Relaxed structures: Ti6In2N

The amount of Sn in Ti6In2N was varied, by putting it in place of one Ti atom (14-fold site) in cells of 36, 18 and 9 atoms. In each cell the atoms and the lattice relaxed.

Ti6In2N (P4/mmm), relaxed in vdW-DF3-opt2 (Quantum ESPRESSO):
{"group": "P4/mmm", "cell": {"a": 4.157, "c": 8.249}, "sites": [["In", "2h", 0.5, 0.5, 0.2509], ["N", "1a", 0, 0, 0], ["Ti", "2e", 0, 0.5, 0.5], ["Ti", "2f", 0, 0.5, 0], ["Ti", "2g", 0, 0, 0.2596]]}

Ti6In2N (P4/mmm), relaxed in HSE06 (our DFT code):
{"group": "P4/mmm", "cell": {"a": 4.148, "c": 8.34}, "sites": [["In", "2h", 0.5, 0.5, 0.2509], ["N", "1a", 0, 0, 0], ["Ti", "2e", 0, 0.5, 0.5], ["Ti", "2f", 0, 0.5, 0], ["Ti", "2g", 0, 0, 0.2578]]}

Ti6In2N (P4/mmm), relaxed in BLYP (SIESTA):
{"group": "P4/mmm", "cell": {"a": 4.248, "c": 8.436}, "sites": [["In", "2h", 0.5, 0.5, 0.2514], ["N", "1a", 0, 0, 0], ["Ti", "2e", 0, 0.5, 0.5], ["Ti", "2f", 0, 0.5, 0], ["Ti", "2g", 0, 0, 0.2606]]}

Sn substituting for Ti (14-fold site) in Ti6In2N (P4/mmm), 4.17% Sn, relaxed in r2SCAN (our DFT code):
{"group": "Immm", "cell": {"a": 8.358, "b": 8.528, "c": 16.549}, "sites": [["In", "8m", 0.2451, 0.5, 0.37], ["In", "8m", 0.2484, 0, 0.3752], ["N", "4g", 0, 0.2678, 0], ["N", "4h", 0, 0.2511, 0.5], ["Sn", "2a", 0, 0, 0], ["Ti", "2b", 0, 0.5, 0.5], ["Ti", "2c", 0, 0, 0.5], ["Ti", "2d", 0, 0.5, 0], ["Ti", "4i", 0, 0, 0.2542], ["Ti", "4j", 0, 0.5, 0.2456], ["Ti", "8k", 0.25, 0.25, 0.25], ["Ti", "8l", 0, 0.2501, 0.1296], ["Ti", "8l", 0, 0.2524, 0.3709], ["Ti", "8n", 0.2476, 0.2566, 0.5]]}

Sn substituting for Ti (14-fold site) in Ti6In2N (P4/mmm), 4.17% Sn, relaxed in PBEsol (our DFT code):
{"group": "Immm", "cell": {"a": 8.299, "b": 8.483, "c": 16.306}, "sites": [["In", "8m", 0.2447, 0, 0.3703], ["In", "8m", 0.2486, 0.5, 0.3757], ["N", "4g", 0, 0.233, 0], ["N", "4h", 0, 0.2491, 0.5], ["Sn", "2d", 0, 0.5, 0], ["Ti", "2a", 0, 0, 0], ["Ti", "2b", 0, 0.5, 0.5], ["Ti", "2c", 0, 0, 0.5], ["Ti", "4i", 0, 0, 0.2456], ["Ti", "4j", 0, 0.5, 0.2541], ["Ti", "8k", 0.25, 0.25, 0.25], ["Ti", "8l", 0, 0.2479, 0.3705], ["Ti", "8l", 0, 0.2495, 0.1299], ["Ti", "8n", 0.2478, 0.2443, 0.5]]}

Sn substituting for Ti (14-fold site) in Ti6In2N (P4/mmm), 4.17% Sn, relaxed in HSE06 (our DFT code):
{"group": "Immm", "cell": {"a": 8.337, "b": 8.472, "c": 16.561}, "sites": [["In", "8m", 0.2446, 0, 0.3703], ["In", "8m", 0.2484, 0.5, 0.3753], ["N", "4g", 0, 0.231, 0], ["N", "4h", 0, 0.2485, 0.5], ["Sn", "2d", 0, 0.5, 0], ["Ti", "2a", 0, 0, 0], ["Ti", "2b", 0, 0.5, 0.5], ["Ti", "2c", 0, 0, 0.5], ["Ti", "4i", 0, 0, 0.2465], ["Ti", "4j", 0, 0.5, 0.2534], ["Ti", "8k", 0.25, 0.25, 0.25], ["Ti", "8l", 0, 0.249, 0.1296], ["Ti", "8l", 0, 0.2499, 0.3714], ["Ti", "8n", 0.2479, 0.2422, 0.5]]}

Sn substituting for Ti (14-fold site) in Ti6In2N (P4/mmm), 8.33% Sn, relaxed in r2SCAN (our DFT code):
{"group": "Fmmm", "cell": {"a": 8.391, "b": 8.825, "c": 16.251}, "sites": [["In", "16n", 0.2478, 0, 0.3713], ["N", "8h", 0, 0.2303, 0.5], ["Sn", "4a", 0, 0, 0], ["Ti", "4b", 0, 0, 0.5], ["Ti", "8e", 0.25, 0.25, 0], ["Ti", "8f", 0.25, 0.25, 0.25], ["Ti", "8i", 0, 0, 0.2513], ["Ti", "16m", 0, 0.2436, 0.3699]]}

Sn substituting for Ti (14-fold site) in Ti6In2N (P4/mmm), 8.33% Sn, relaxed in PBEsol (our DFT code):
{"group": "Fmmm", "cell": {"a": 8.315, "b": 8.798, "c": 16.027}, "sites": [["In", "16n", 0.2471, 0, 0.3716], ["N", "8h", 0, 0.2296, 0.5], ["Sn", "4a", 0, 0, 0], ["Ti", "4b", 0, 0, 0.5], ["Ti", "8e", 0.25, 0.25, 0], ["Ti", "8f", 0.25, 0.25, 0.25], ["Ti", "8i", 0, 0, 0.2508], ["Ti", "16m", 0, 0.2439, 0.3697]]}

Sn substituting for Ti (14-fold site) in Ti6In2N (P4/mmm), 8.33% Sn, relaxed in HSE06 (our DFT code):
{"group": "Fmmm", "cell": {"a": 8.388, "b": 8.721, "c": 16.323}, "sites": [["In", "16n", 0.2483, 0, 0.3716], ["N", "8h", 0, 0.2308, 0.5], ["Sn", "4a", 0, 0, 0], ["Ti", "4b", 0, 0, 0.5], ["Ti", "8e", 0.25, 0.25, 0], ["Ti", "8f", 0.25, 0.25, 0.25], ["Ti", "8i", 0, 0, 0.2515], ["Ti", "16m", 0, 0.242, 0.3701]]}

Sn substituting for Ti (14-fold site) in Ti6In2N (P4/mmm), 16.7% Sn, relaxed in r2SCAN (our DFT code):
9
Lattice="4.1118 0 0 0 4.5783 0 0 0 8.2971" pbc="T T T"
N 0 0 0
Ti 2.056 0 0
Sn 0 2.289 0
Ti 0 0 2.144
In 2.056 2.289 2.201
Ti 2.056 0 4.149
Ti 0 2.289 4.149
In 2.056 2.289 6.096
Ti 0 0 6.153

Sn substituting for Ti (14-fold site) in Ti6In2N (P4/mmm), 16.7% Sn, relaxed in PBEsol (our DFT code):
9
Lattice="4.0944 0 0 0 4.5487 0 0 0 8.1816" pbc="T T T"
N 0 0 0
Ti 2.047 0 0
Sn 0 2.274 0
Ti 0 0 2.123
In 2.047 2.274 2.172
Ti 2.047 0 4.091
Ti 0 2.274 4.091
In 2.047 2.274 6.01
Ti 0 0 6.059

Sn substituting for Ti (14-fold site) in Ti6In2N (P4/mmm), 16.7% Sn, relaxed in vdW-DF3-opt2 (Quantum ESPRESSO):
9
Lattice="4.114 0 0 0 4.576 0 0 0 8.1941" pbc="T T T"
N 0 0 0
Ti 2.057 0 0
Sn 0 2.288 0
Ti 0 0 2.142
In 2.057 2.288 2.176
Ti 2.057 0 4.097
Ti 0 2.288 4.097
In 2.057 2.288 6.018
Ti 0 0 6.052

Sn substituting for Ti (14-fold site) in Ti6In2N (P4/mmm), 16.7% Sn, relaxed in HSE06 (our DFT code):
9
Lattice="4.0839 0 0 0 4.5685 0 0 0 8.3056" pbc="T T T"
N 0 0 0
Ti 2.042 0 0
Sn 0 2.284 0
Ti 0 0 2.13
In 2.042 2.284 2.197
Ti 2.042 0 4.153
Ti 0 2.284 4.153
In 2.042 2.284 6.108
Ti 0 0 6.176

Sn substituting for Ti (14-fold site) in Ti6In2N (P4/mmm), 16.7% Sn, relaxed in BLYP (SIESTA):
9
Lattice="4.1916 0 0 0 4.7527 0 0 0 8.3701" pbc="T T T"
N 0 0 0
Ti 2.096 0 0
Sn 0 2.376 0
Ti 0 0 2.199
In 2.096 2.376 2.249
Ti 2.096 0 4.185
Ti 0 2.376 4.185
In 2.096 2.376 6.121
Ti 0 0 6.171
